Relaxed structures from a DFT study of these cases:
- an O vacancy with added N near the interface of amorphous Al2O3 on bixbyite In2O3(001)
- an O vacancy near the interface of amorphous Al2O3 on bixbyite In2O3(001)

They can include metastable forms and reference structures, such as a clean host or a free molecule. Learned potentials proposed many of the starting structures, and made any amorphous part.

A periodic cell (Al44In48NO137, charge +4, net moment 1 μB), relaxed in r2SCAN:
230
Lattice="10.1571 0 0 0 10.1571 0 0 0 26.5713" pbc="T T T"
O 6.667 4.132 0.042
O 2.12 4.518 0.21
O 3.916 9.368 0.325
In 2.644 7.774 1.03
In 7.966 2.716 1.142
In 0.188 4.946 1.052
In 0.222 9.828 1.067
In 2.765 2.761 1.223
In 5.34 5.433 1.229
In 7.651 7.736 1.191
In 5.293 0.519 1.286
O 9.338 1.25 2.063
O 1.227 6.435 2.132
O 6.346 9.088 2.134
O 4.268 3.994 2.193
O 4.015 6.774 2.33
O 1.722 9.179 2.416
O 3.689 1.31 2.546
O 8.808 4.158 2.467
O 6.788 6.318 2.508
O 9.106 8.669 2.468
O 6.541 1.741 2.578
O 1.408 3.638 2.617
In 7.851 0.132 3.334
In 2.688 5.236 3.321
In 10.017 2.699 3.681
In 0.494 7.761 3.668
In 5.53 7.755 3.676
In 4.957 2.666 3.76
In 2.677 0.164 4.007
In 7.814 5.229 4.046
O 8.771 1.289 4.849
O 1.371 1.723 4.824
O 6.468 3.685 4.811
O 9.112 6.822 4.796
O 4.015 8.731 4.754
O 6.801 9.204 4.849
O 3.683 4.14 4.879
O 1.744 6.362 4.874
O 9.229 4.044 5.248
O 6.338 6.447 5.223
O 1.26 9.124 5.208
O 4.115 1.347 5.275
In 0.163 0.509 6.212
In 2.701 2.723 6.213
In 7.795 2.711 6.212
In 5.232 4.919 6.215
In 0.163 5.604 6.217
In 2.68 7.795 6.21
In 7.761 7.793 6.201
In 5.239 9.977 6.203
O 6.35 1.378 7.172
O 1.28 4.07 7.191
O 4.114 6.463 7.185
O 9.191 9.137 7.178
O 6.804 4.143 7.544
O 1.721 1.302 7.581
O 9.119 1.741 7.631
O 8.738 6.383 7.551
O 6.417 8.764 7.628
O 3.641 9.23 7.556
O 4.03 3.69 7.651
O 1.343 6.852 7.656
In 7.761 0.182 8.378
In 2.696 5.274 8.392
In 0.502 2.719 8.725
In 5.578 2.729 8.728
In 4.854 7.826 8.736
In 9.946 7.817 8.746
In 2.672 0.2 9.101
In 7.753 5.275 9.061
O 9.12 3.69 9.838
O 6.795 1.303 9.932
O 4.022 1.785 9.915
O 1.727 4.158 9.948
O 6.396 6.855 9.853
O 1.303 8.804 9.939
O 3.62 6.417 9.957
O 8.713 9.253 9.952
O 6.356 4.088 10.304
O 9.158 6.474 10.322
O 4.063 9.195 10.348
O 1.249 1.401 10.387
In 7.785 2.724 11.217
In 0.16 4.931 11.193
In 5.219 5.636 11.236
In 7.707 7.819 11.246
In 5.209 0.591 11.269
In 2.689 2.762 11.285
In 2.651 7.855 11.276
In 0.098 10.024 11.311
O 4.113 4.12 12.214
O 6.262 9.184 12.218
O 1.219 6.461 12.252
O 9.174 1.386 12.405
O 8.778 4.155 12.56
O 6.442 1.864 12.652
O 1.405 3.734 12.749
O 6.724 6.404 12.667
O 3.97 6.925 12.675
O 9.043 8.764 12.668
O 3.639 1.421 12.809
O 1.597 9.212 12.845
In 7.655 0.15 13.417
In 2.681 5.378 13.421
In 10.007 2.833 13.781
In 4.932 2.872 13.777
In 0.327 7.663 13.754
In 5.423 7.874 13.794
In 7.884 5.272 14.046
In 2.633 0.243 14.19
O 3.918 4.518 14.859
O 8.868 6.892 14.905
O 6.879 9.006 14.905
O 4.08 9.089 14.971
O 1.057 1.523 15.06
O 6.668 3.727 15.067
O 1.786 6.711 15.06
O 8.525 1.313 15.175
O 5.668 1.362 15.227
O 9.35 4.12 15.337
O 6.247 6.384 15.474
O 0.099 9.161 15.596
Al 7.101 2.138 15.778
Al 7.544 7.677 15.79
Al 9.94 0.773 16.024
Al 4.768 0.127 16.091
O 3.281 1.109 16.283
Al 6.115 4.854 16.333
O 1.651 3.869 16.375
Al 3.243 4.651 16.444
N 9.326 8.918 16.458
Al 1.943 2.093 16.788
Al 0.04 4.684 16.751
Al 1.75 7.064 16.761
O 4.778 3.97 17.16
O 0.243 6.352 17.443
O 7.272 2.062 17.536
O 7.561 4.904 17.45
O 7.294 7.721 17.517
O 0.542 1.167 17.559
O 2.977 6.004 17.56
O 5.561 9.838 17.591
O 1.578 8.479 17.82
O 9.797 3.824 18.329
O 2.508 2.815 18.447
Al 8.018 3.417 18.453
Al 7.735 6.346 18.49
Al 4.258 3.138 18.629
Al 5.898 8.251 18.631
Al 6.52 0.768 18.715
Al 0.249 7.647 18.946
O 4.156 7.891 18.993
Al 2.676 8.746 19.195
Al 0.729 0.639 19.292
O 5.035 1.741 19.395
Al 1.117 3.533 19.398
Al 3.345 6.154 19.407
O 6.268 6.551 19.409
O 9.825 9.363 19.59
O 2.474 0.258 19.665
O 6.912 3.856 19.722
O 4.311 4.544 19.666
O 9.007 6.746 19.657
O 6.801 9.389 19.655
O 7.774 1.414 19.977
O 1.784 7.34 20.021
O 0.348 2.131 20.208
O 1.899 4.885 20.242
Al 5.975 5.239 20.571
Al 8.276 9.75 20.656
Al 3.952 0.973 20.79
Al 6.526 2.499 20.918
O 4.114 6.295 21.16
Al 3.701 4.201 21.447
Al 8.551 6.685 21.419
O 3.097 2.448 21.483
Al 9.292 2.224 21.605
O 5.56 1.178 21.729
Al 1.643 6.084 21.693
O 3.71 9.48 21.728
O 5.439 3.912 21.785
O 7.222 5.641 21.818
O 7.934 8.319 21.816
O 9.189 0.48 21.993
O 7.779 2.929 22.084
O 10.046 6.007 22.077
Al 3.969 7.73 22.196
O 0.164 3.333 22.558
O 2.528 4.643 22.722
Al 1.846 2.789 22.838
O 2.325 7.385 22.753
O 1.493 0.921 22.934
Al 6.879 4.172 23.106
Al 2.928 10.109 23.201
Al 0.003 0.028 23.411
O 5.254 7.784 23.44
Al 7.008 8.304 23.363
Al 5.744 1.133 23.475
Al 9.914 4.868 23.494
O 0.07 8.52 23.957
O 6.942 10.009 23.99
O 4.124 0.858 24.111
O 6.197 2.685 24.123
O 8.332 4.633 24.185
O 5.928 5.314 24.23
O 7.894 7.274 24.453
Al 1.722 7.635 24.521
O 1.746 3.091 24.6
O 0.866 5.795 24.562
O 2.531 9.256 24.633
O 9.523 1.048 24.772
Al 4.923 6.634 24.866
Al 2.429 4.838 25.06
O 3.189 6.649 25.221
Al 7.945 0.395 25.39
O 4.247 4.344 25.417
Al 7.432 5.656 25.409
Al 9.407 7.733 25.412
Al 0.542 2.209 25.572
Al 5.503 3.037 25.697
Al 3.259 0.388 25.754
O 6.02 6.78 26.297
O 0.908 8 26.291
O 8.601 9.16 26.306
O 6.906 1.344 26.413
O 1.644 1.108 26.51
O 4.283 1.896 26.461
O 9.685 3.237 26.525
O 8.8 6.318 26.563

A periodic cell (Al44In48NO137, charge +3, net moment 2 μB), relaxed in r2SCAN:
230
Lattice="10.1571 0 0 0 10.1571 0 0 0 26.5713" pbc="T T T"
O 6.54 4.054 0.086
O 1.995 4.512 0.305
O 3.899 9.457 0.328
In 2.689 7.776 0.963
In 7.898 2.694 1.109
In 0.103 4.951 1.1
In 7.622 7.748 1.144
In 0.226 9.831 1.067
In 5.308 0.562 1.237
In 2.727 2.768 1.246
In 5.371 5.425 1.262
O 9.327 1.241 2.079
O 1.212 6.441 2.136
O 6.323 9.091 2.124
O 4.226 4.021 2.219
O 4.019 6.785 2.326
O 1.73 9.168 2.406
O 3.679 1.321 2.537
O 8.749 4.13 2.477
O 6.806 6.338 2.521
O 9.087 8.66 2.46
O 6.519 1.74 2.605
O 1.382 3.624 2.683
In 7.832 0.119 3.31
In 2.666 5.242 3.303
In 0.483 7.756 3.643
In 9.98 2.67 3.675
In 5.52 7.761 3.657
In 4.93 2.665 3.751
In 2.666 0.151 3.982
In 7.794 5.22 4.051
O 1.345 1.692 4.827
O 6.442 3.676 4.82
O 9.105 6.809 4.799
O 4.003 8.721 4.758
O 8.741 1.263 4.859
O 3.657 4.135 4.891
O 1.73 6.348 4.88
O 6.789 9.194 4.85
O 6.315 6.438 5.228
O 1.245 9.104 5.203
O 4.096 1.334 5.274
O 9.202 4.025 5.258
In 0.142 0.483 6.198
In 2.676 2.705 6.194
In 7.769 2.687 6.205
In 5.209 4.902 6.207
In 0.15 5.586 6.201
In 2.662 7.777 6.197
In 7.746 7.776 6.188
In 5.221 9.96 6.189
O 6.327 1.354 7.179
O 1.256 4.048 7.188
O 4.093 6.442 7.188
O 9.175 9.114 7.182
O 6.777 4.117 7.549
O 1.702 1.278 7.579
O 9.094 1.713 7.631
O 8.718 6.361 7.552
O 6.401 8.741 7.628
O 3.626 9.205 7.555
O 4.005 3.664 7.657
O 1.327 6.827 7.658
In 7.741 0.156 8.374
In 2.675 5.247 8.383
In 0.481 2.689 8.709
In 5.552 2.703 8.723
In 4.84 7.798 8.725
In 9.925 7.785 8.739
In 2.652 0.169 9.088
In 7.732 5.248 9.053
O 9.095 3.653 9.829
O 6.769 1.27 9.938
O 4.002 1.749 9.918
O 1.707 4.119 9.94
O 6.377 6.827 9.86
O 1.286 8.768 9.931
O 3.607 6.384 9.953
O 8.691 9.22 9.954
O 6.337 4.06 10.307
O 9.136 6.441 10.329
O 4.05 9.165 10.342
O 1.224 1.362 10.379
In 7.757 2.691 11.212
In 0.136 4.881 11.176
In 5.199 5.606 11.236
In 7.687 7.789 11.249
In 5.183 0.558 11.273
In 2.659 2.715 11.277
In 2.645 7.823 11.263
In 0.084 9.983 11.303
O 4.088 4.077 12.191
O 1.219 6.402 12.213
O 6.246 9.155 12.222
O 9.152 1.349 12.39
O 8.755 4.116 12.553
O 6.409 1.836 12.66
O 1.378 3.681 12.741
O 6.7 6.374 12.686
O 3.955 6.89 12.674
O 9.035 8.728 12.67
O 3.588 1.374 12.827
O 1.591 9.152 12.823
In 7.646 0.129 13.409
In 2.668 5.32 13.402
In 0.319 7.569 13.702
In 4.884 2.838 13.773
In 9.98 2.792 13.781
In 5.399 7.853 13.802
In 7.875 5.236 14.044
In 2.564 0.194 14.215
O 3.905 4.466 14.838
O 8.844 6.875 14.878
O 6.871 9.011 14.903
O 4.055 9.057 14.976
O 0.961 1.45 15.092
O 8.455 1.377 15.139
O 6.636 3.755 15.079
O 1.785 6.524 15.06
O 5.602 1.376 15.252
O 9.356 4.12 15.319
O 6.202 6.423 15.528
O 0.584 8.763 15.609
Al 7.032 2.162 15.777
Al 7.538 7.67 15.762
Al 4.734 0.103 16.097
Al 9.796 0.877 16.123
N 9.667 9.149 16.115
O 3.22 1.047 16.278
O 1.645 3.837 16.361
Al 3.211 4.677 16.412
Al 6.104 4.88 16.363
Al 0.056 4.703 16.724
Al 1.712 7.097 16.728
Al 1.924 2.075 16.805
O 4.758 3.989 17.152
O 7.586 4.924 17.429
O 0.211 6.377 17.421
O 7.302 2.054 17.522
O 2.952 6.022 17.538
O 7.469 7.806 17.496
O 0.509 1.207 17.606
O 5.585 9.826 17.569
O 1.607 8.464 17.884
O 9.805 3.839 18.301
O 2.511 2.808 18.439
Al 8.035 3.433 18.427
Al 7.846 6.385 18.448
Al 4.254 3.142 18.624
Al 5.939 8.242 18.608
Al 6.523 0.766 18.723
Al 0.297 7.679 18.997
O 4.189 7.887 18.968
Al 2.725 8.756 19.238
Al 0.746 0.651 19.328
O 6.324 6.541 19.306
O 5.032 1.728 19.365
Al 1.124 3.559 19.38
Al 3.342 6.145 19.387
O 9.835 9.381 19.604
O 2.492 0.274 19.675
O 6.923 3.835 19.691
O 4.331 4.548 19.656
O 9.061 6.772 19.673
O 6.806 9.382 19.651
O 7.772 1.401 19.976
O 1.888 4.956 20.136
O 1.817 7.388 20.086
O 0.361 2.16 20.201
Al 6.035 5.254 20.527
Al 8.275 9.762 20.673
Al 3.987 0.989 20.796
Al 6.565 2.514 20.931
O 4.151 6.316 21.13
Al 3.775 4.212 21.445
Al 8.611 6.72 21.438
O 3.143 2.47 21.472
Al 9.34 2.239 21.618
O 5.589 1.203 21.732
O 7.314 5.627 21.73
Al 1.701 6.121 21.671
O 3.74 9.489 21.722
O 5.501 3.938 21.766
O 7.929 8.333 21.825
O 9.226 0.492 21.986
O 7.819 2.923 22.093
O 10.115 6.056 22.084
Al 4.022 7.729 22.217
O 0.208 3.373 22.511
O 2.526 4.661 22.614
Al 1.882 2.842 22.83
O 2.395 7.381 22.794
O 1.522 0.969 22.915
Al 6.976 4.207 23.108
Al 2.952 10.141 23.189
Al 0.043 0.053 23.411
Al 6.973 8.288 23.382
Al 5.766 1.17 23.493
Al 10.023 4.895 23.487
O 5.253 7.731 23.469
O 0.13 8.547 23.942
O 6.941 10.016 23.98
O 4.129 0.916 24.088
O 6.19 2.729 24.141
O 8.463 4.637 24.179
O 6.156 5.387 24.152
O 7.985 7.334 24.429
Al 1.773 7.693 24.539
O 1.691 3.176 24.596
O 0.918 5.86 24.581
O 2.524 9.336 24.633
O 9.528 1.061 24.758
Al 4.868 6.33 24.906
Al 2.38 4.893 25.222
O 4.15 4.568 25.306
Al 7.507 5.752 25.297
Al 7.965 0.36 25.381
O 3.167 6.789 25.405
Al 9.47 7.759 25.407
Al 0.507 2.254 25.577
Al 5.313 3.253 25.584
Al 3.254 0.464 25.745
O 6.046 6.726 26.285
O 0.913 8.067 26.308
O 8.637 9.146 26.298
O 4.251 1.995 26.417
O 1.626 1.163 26.508
O 6.959 1.195 26.489
O 9.623 3.23 26.548
O 8.82 6.332 26.549

A periodic cell (Al44In48NO137, charge +2, net moment 1 μB), relaxed in r2SCAN:
230
Lattice="10.1571 0 0 0 10.1571 0 0 0 26.5713" pbc="T T T"
O 6.508 4.045 0.103
O 1.973 4.518 0.291
O 3.88 9.467 0.334
In 2.675 7.78 0.959
In 7.877 2.696 1.117
In 0.088 4.958 1.097
In 7.604 7.756 1.143
In 0.211 9.835 1.063
In 5.291 0.57 1.243
In 2.71 2.782 1.241
In 5.357 5.434 1.265
O 9.316 1.245 2.084
O 1.2 6.447 2.138
O 6.31 9.099 2.129
O 4.208 4.032 2.223
O 4.007 6.796 2.33
O 1.719 9.178 2.407
O 3.665 1.335 2.54
O 8.737 4.137 2.482
O 6.795 6.345 2.524
O 9.074 8.664 2.461
O 6.505 1.744 2.615
O 1.371 3.637 2.682
In 7.825 0.126 3.316
In 2.656 5.252 3.309
In 0.478 7.769 3.647
In 9.973 2.679 3.678
In 5.514 7.769 3.664
In 4.92 2.68 3.757
In 2.659 0.162 3.986
In 7.791 5.232 4.057
O 1.344 1.708 4.831
O 6.439 3.688 4.822
O 9.103 6.82 4.802
O 4 8.734 4.759
O 8.738 1.274 4.862
O 3.655 4.149 4.898
O 1.728 6.363 4.882
O 6.787 9.202 4.853
O 6.315 6.45 5.233
O 1.244 9.117 5.206
O 4.093 1.345 5.276
O 9.204 4.039 5.26
In 0.146 0.5 6.208
In 2.679 2.718 6.208
In 7.772 2.702 6.213
In 5.212 4.913 6.221
In 0.152 5.599 6.212
In 2.664 7.79 6.206
In 7.748 7.789 6.199
In 5.222 9.974 6.197
O 6.332 1.369 7.177
O 1.264 4.064 7.196
O 4.097 6.456 7.196
O 9.181 9.127 7.18
O 6.79 4.135 7.548
O 1.708 1.291 7.582
O 9.104 1.732 7.635
O 8.727 6.376 7.556
O 6.403 8.758 7.627
O 3.63 9.218 7.554
O 4.013 3.68 7.664
O 1.332 6.842 7.659
In 7.749 0.17 8.382
In 2.681 5.266 8.404
In 0.492 2.708 8.728
In 5.566 2.718 8.738
In 4.848 7.814 8.74
In 9.938 7.801 8.754
In 2.664 0.18 9.098
In 7.755 5.259 9.066
O 9.117 3.678 9.84
O 6.398 6.843 9.847
O 6.787 1.286 9.934
O 4.017 1.752 9.909
O 1.306 8.776 9.941
O 8.707 9.23 9.946
O 1.715 4.146 9.956
O 3.613 6.407 9.968
O 6.364 4.073 10.299
O 9.165 6.455 10.337
O 4.067 9.177 10.34
O 1.243 1.376 10.371
In 7.787 2.704 11.224
In 0.149 4.905 11.229
In 5.227 5.621 11.238
In 5.205 0.565 11.286
In 2.682 2.722 11.283
In 7.703 7.803 11.265
In 2.666 7.851 11.304
In 0.098 10.002 11.312
O 4.126 4.069 12.157
O 6.262 9.161 12.23
O 1.223 6.443 12.313
O 9.173 1.369 12.382
O 6.438 1.848 12.645
O 8.768 4.119 12.574
O 1.379 3.689 12.726
O 6.73 6.372 12.652
O 3.993 6.902 12.688
O 9.055 8.758 12.656
O 3.64 1.38 12.808
O 1.641 9.192 12.807
In 7.66 0.144 13.432
In 2.716 5.299 13.36
In 4.935 2.82 13.803
In 9.993 2.793 13.83
In 0.341 7.671 13.776
In 5.455 7.823 13.859
In 7.864 5.24 14.062
In 2.609 0.229 14.221
O 3.921 4.402 14.789
O 8.915 6.817 14.845
O 6.921 8.976 14.887
O 1.077 1.521 15.047
O 4.084 9.082 14.985
O 6.673 3.707 15.092
O 5.742 1.319 15.22
O 8.603 1.3 15.157
O 2.086 6.33 15.252
O 9.339 4.111 15.351
O 6.312 6.398 15.473
N 0.41 8.944 15.567
Al 7.173 2.119 15.775
Al 7.751 7.755 15.798
Al 10.014 0.559 16
Al 4.779 0.136 16.093
O 9.338 8.999 16.224
O 3.313 1.143 16.265
Al 3.117 4.899 16.276
Al 6.109 4.871 16.339
O 1.644 3.879 16.391
Al 0.055 4.706 16.739
Al 1.945 2.119 16.767
Al 1.707 7.13 16.772
O 4.701 4.112 17.119
O 7.565 4.923 17.449
O 0.19 6.404 17.414
O 0.57 1.141 17.524
O 7.293 2.067 17.537
O 7.375 7.77 17.513
O 2.92 6.064 17.639
O 5.577 9.847 17.586
O 1.576 8.511 17.887
O 9.804 3.856 18.32
Al 8.038 3.44 18.425
O 2.498 2.795 18.455
Al 7.782 6.375 18.471
Al 4.23 3.201 18.558
Al 5.92 8.261 18.621
Al 6.517 0.791 18.72
Al 0.253 7.692 18.98
O 4.179 7.92 19.019
Al 0.743 0.649 19.252
Al 2.697 8.758 19.253
O 5.032 1.792 19.363
Al 1.127 3.549 19.38
Al 3.344 6.151 19.404
O 6.293 6.556 19.376
O 9.814 9.391 19.591
O 2.485 0.279 19.681
O 6.949 3.845 19.713
O 4.34 4.561 19.664
O 9.028 6.772 19.669
O 6.795 9.405 19.658
O 7.77 1.413 20.001
O 1.769 7.394 20.083
O 0.34 2.136 20.166
O 1.897 4.929 20.182
Al 6.036 5.226 20.535
Al 8.268 9.763 20.665
Al 3.949 1.015 20.768
Al 6.525 2.515 20.923
O 4.052 6.316 21.161
Al 3.727 4.231 21.435
Al 8.593 6.714 21.432
O 3.106 2.48 21.479
Al 9.289 2.228 21.561
O 5.546 1.208 21.727
Al 1.694 6.136 21.666
O 3.713 9.5 21.735
O 5.466 3.945 21.777
O 7.303 5.618 21.756
O 7.914 8.329 21.824
O 9.201 0.49 21.989
O 7.777 2.903 22.107
O 10.102 6.064 22.082
Al 3.983 7.746 22.224
O 0.167 3.37 22.466
O 2.497 4.666 22.654
Al 1.838 2.849 22.816
O 2.357 7.402 22.807
O 1.495 0.98 22.936
Al 6.959 4.2 23.11
Al 2.93 0.002 23.191
Al 0.014 0.068 23.41
Al 6.952 8.286 23.371
Al 5.741 1.176 23.483
Al 10.011 4.889 23.471
O 5.232 7.718 23.464
O 0.106 8.565 23.955
O 6.909 10.013 23.98
O 4.109 0.928 24.099
O 6.172 2.724 24.154
O 8.454 4.635 24.182
O 6.141 5.374 24.169
O 7.963 7.339 24.431
Al 1.75 7.707 24.539
O 1.622 3.196 24.584
O 0.879 5.88 24.589
O 2.51 9.345 24.639
O 9.495 1.065 24.767
Al 4.847 6.329 24.901
Al 2.346 4.899 25.197
O 4.119 4.57 25.299
Al 7.499 5.757 25.289
Al 7.935 0.356 25.38
O 3.146 6.797 25.406
Al 9.453 7.758 25.403
Al 0.471 2.259 25.577
Al 5.287 3.263 25.581
Al 3.236 0.472 25.745
O 6.026 6.73 26.287
O 0.893 8.078 26.318
O 8.614 9.144 26.299
O 4.231 2.003 26.423
O 1.605 1.176 26.505
O 6.943 1.187 26.505
O 9.598 3.233 26.562
O 8.801 6.335 26.551

A periodic cell (Al44In48NO137, charge +2, net moment 1 μB), relaxed in r2SCAN:
230
Lattice="10.1571 0 0 0 10.1571 0 0 0 26.5713" pbc="T T T"
O 6.519 4.042 0.12
O 1.994 4.515 0.296
O 3.901 9.48 0.326
In 2.7 7.79 0.955
In 7.895 2.698 1.119
In 0.106 4.958 1.103
In 7.624 7.763 1.139
In 0.232 9.845 1.06
In 5.311 0.577 1.238
In 2.729 2.777 1.238
In 5.379 5.434 1.274
O 9.333 1.247 2.086
O 1.218 6.449 2.133
O 6.324 9.101 2.125
O 4.221 4.033 2.226
O 4.023 6.796 2.328
O 1.734 9.179 2.404
O 3.678 1.332 2.537
O 8.751 4.138 2.483
O 6.815 6.351 2.527
O 9.091 8.669 2.46
O 6.518 1.744 2.619
O 1.384 3.632 2.681
In 7.836 0.123 3.314
In 2.668 5.249 3.304
In 0.485 7.764 3.641
In 9.984 2.676 3.677
In 5.524 7.769 3.659
In 4.926 2.673 3.757
In 2.667 0.158 3.984
In 7.795 5.226 4.056
O 1.348 1.698 4.831
O 6.442 3.683 4.821
O 9.107 6.814 4.8
O 4.003 8.725 4.755
O 6.792 9.196 4.85
O 8.746 1.267 4.862
O 3.655 4.139 4.898
O 1.73 6.353 4.876
O 6.313 6.441 5.231
O 1.246 9.109 5.202
O 4.093 1.337 5.274
O 9.205 4.029 5.258
In 0.146 0.489 6.208
In 2.676 2.706 6.207
In 7.774 2.691 6.208
In 5.211 4.905 6.218
In 0.152 5.586 6.204
In 2.662 7.778 6.2
In 7.744 7.777 6.193
In 5.219 9.961 6.191
O 6.332 1.355 7.163
O 1.25 4.042 7.197
O 4.089 6.442 7.192
O 9.174 9.114 7.177
O 6.785 4.117 7.546
O 3.624 9.207 7.546
O 1.701 1.28 7.586
O 9.099 1.72 7.639
O 8.715 6.355 7.552
O 1.321 6.822 7.646
O 6.397 8.742 7.622
O 4.009 3.667 7.66
In 7.743 0.153 8.373
In 2.663 5.242 8.391
In 0.484 2.688 8.742
In 5.558 2.694 8.725
In 4.836 7.803 8.733
In 9.917 7.775 8.741
In 2.647 0.159 9.095
In 7.74 5.239 9.067
O 6.374 6.82 9.843
O 6.772 1.262 9.915
O 4.001 1.733 9.896
O 9.101 3.649 9.871
O 3.584 6.382 9.949
O 1.277 8.755 9.898
O 8.684 9.203 9.948
O 1.705 4.124 9.96
O 6.353 4.048 10.292
O 9.139 6.428 10.338
O 4.046 9.151 10.334
O 1.221 1.349 10.39
In 7.76 2.666 11.227
In 0.132 4.886 11.237
In 5.177 5.575 11.202
In 5.19 0.551 11.277
In 2.686 2.691 11.288
In 2.614 7.813 11.266
In 7.682 7.789 11.261
In 0.07 9.955 11.312
O 4.116 4.035 12.179
O 6.236 9.142 12.228
O 1.177 6.414 12.331
O 9.12 1.304 12.4
O 6.405 1.832 12.615
O 8.783 4.067 12.635
O 6.662 6.352 12.615
O 1.353 3.649 12.707
O 3.945 6.875 12.653
O 9.025 8.711 12.686
O 1.623 9.147 12.72
O 3.642 1.32 12.811
In 2.688 5.273 13.347
In 7.589 0.091 13.515
In 10.042 2.643 13.757
In 0.316 7.673 13.829
In 5.378 7.815 13.79
In 4.901 2.737 13.886
In 7.696 5.166 13.975
In 2.627 0.087 14.184
O 3.726 4.283 14.814
O 8.868 6.675 14.851
O 6.899 8.785 14.861
O 1.176 1.451 14.989
O 6.575 3.661 15.04
O 4.13 9.075 15.025
O 6.025 1.217 15.147
O 2.084 6.413 15.209
O 8.703 0.813 15.289
O 9.031 3.402 15.495
O 6.202 6.256 15.477
O 0.888 8.914 15.51
Al 7.499 2.141 15.729
Al 7.528 7.468 15.749
Al 0.118 0.321 15.932
Al 4.915 0.173 16.055
O 3.489 1.271 16.181
O 1.483 3.878 16.339
Al 2.949 4.996 16.255
Al 6.059 4.739 16.393
Al 1.809 7.541 16.606
Al 2.023 2.121 16.687
Al 9.945 4.264 16.716
O 4.581 4.146 17.117
O 9.573 5.959 17.308
N 0.228 7.002 17.442
O 0.696 1.065 17.455
O 7.253 2.034 17.482
O 7.488 4.751 17.473
O 7.489 7.724 17.461
O 2.834 6.193 17.597
O 5.616 9.816 17.583
O 1.768 8.728 17.998
O 2.47 2.816 18.398
O 9.728 3.67 18.392
Al 7.969 6.282 18.413
Al 4.203 3.213 18.552
Al 7.954 3.255 18.585
Al 6.059 8.239 18.619
Al 6.529 0.816 18.667
O 4.308 7.895 19.048
Al 0.355 7.876 19.121
Al 0.907 0.675 19.213
O 5.048 1.817 19.346
Al 2.886 8.819 19.337
Al 1.124 3.553 19.38
Al 3.325 6.176 19.359
O 6.464 6.577 19.354
O 6.928 9.477 19.616
O 2.627 0.348 19.738
O 4.278 4.569 19.666
O 9.118 6.856 19.723
O 9.905 9.503 19.66
O 6.877 3.934 19.76
O 7.822 1.627 19.887
O 1.819 5.004 20.114
O 1.89 7.464 20.147
O 0.45 2.108 20.198
Al 6.024 5.346 20.571
Al 8.349 9.758 20.681
Al 4.023 1.059 20.779
Al 6.536 2.602 20.941
O 4.227 6.315 21.159
Al 8.614 6.735 21.434
Al 9.322 2.26 21.531
O 3.169 2.505 21.505
Al 3.788 4.252 21.457
O 5.622 1.231 21.714
Al 1.683 6.149 21.653
O 3.789 9.488 21.739
O 5.495 3.979 21.818
O 7.31 5.671 21.804
O 7.943 8.359 21.835
O 9.182 0.537 21.997
O 7.82 2.948 22.102
O 10.115 6.092 22.116
Al 4.047 7.73 22.232
O 0.195 3.393 22.447
O 2.5 4.694 22.593
Al 1.862 2.863 22.791
O 2.418 7.381 22.804
O 1.522 0.986 22.921
Al 6.999 4.231 23.118
Al 2.964 0.005 23.17
Al 0.032 0.093 23.4
Al 6.986 8.296 23.384
Al 5.782 1.189 23.479
Al 10.048 4.898 23.48
O 5.271 7.72 23.5
O 0.142 8.588 23.942
O 6.938 10.023 23.987
O 4.14 0.942 24.076
O 6.215 2.73 24.16
O 8.495 4.646 24.2
O 6.178 5.373 24.207
O 8 7.353 24.441
Al 1.79 7.715 24.529
O 1.635 3.228 24.561
O 0.916 5.901 24.596
O 2.553 9.35 24.621
O 9.52 1.082 24.762
Al 4.883 6.345 24.914
Al 2.371 4.919 25.215
O 4.136 4.579 25.279
Al 7.542 5.773 25.299
Al 7.965 0.37 25.381
O 3.178 6.81 25.427
Al 9.493 7.776 25.4
Al 0.497 2.278 25.567
Al 5.312 3.278 25.572
Al 3.267 0.482 25.728
O 6.058 6.74 26.305
O 0.926 8.099 26.31
O 8.649 9.157 26.298
O 4.256 2.012 26.411
O 1.633 1.19 26.487
O 6.971 1.186 26.512
O 9.621 3.236 26.565
O 8.837 6.348 26.559
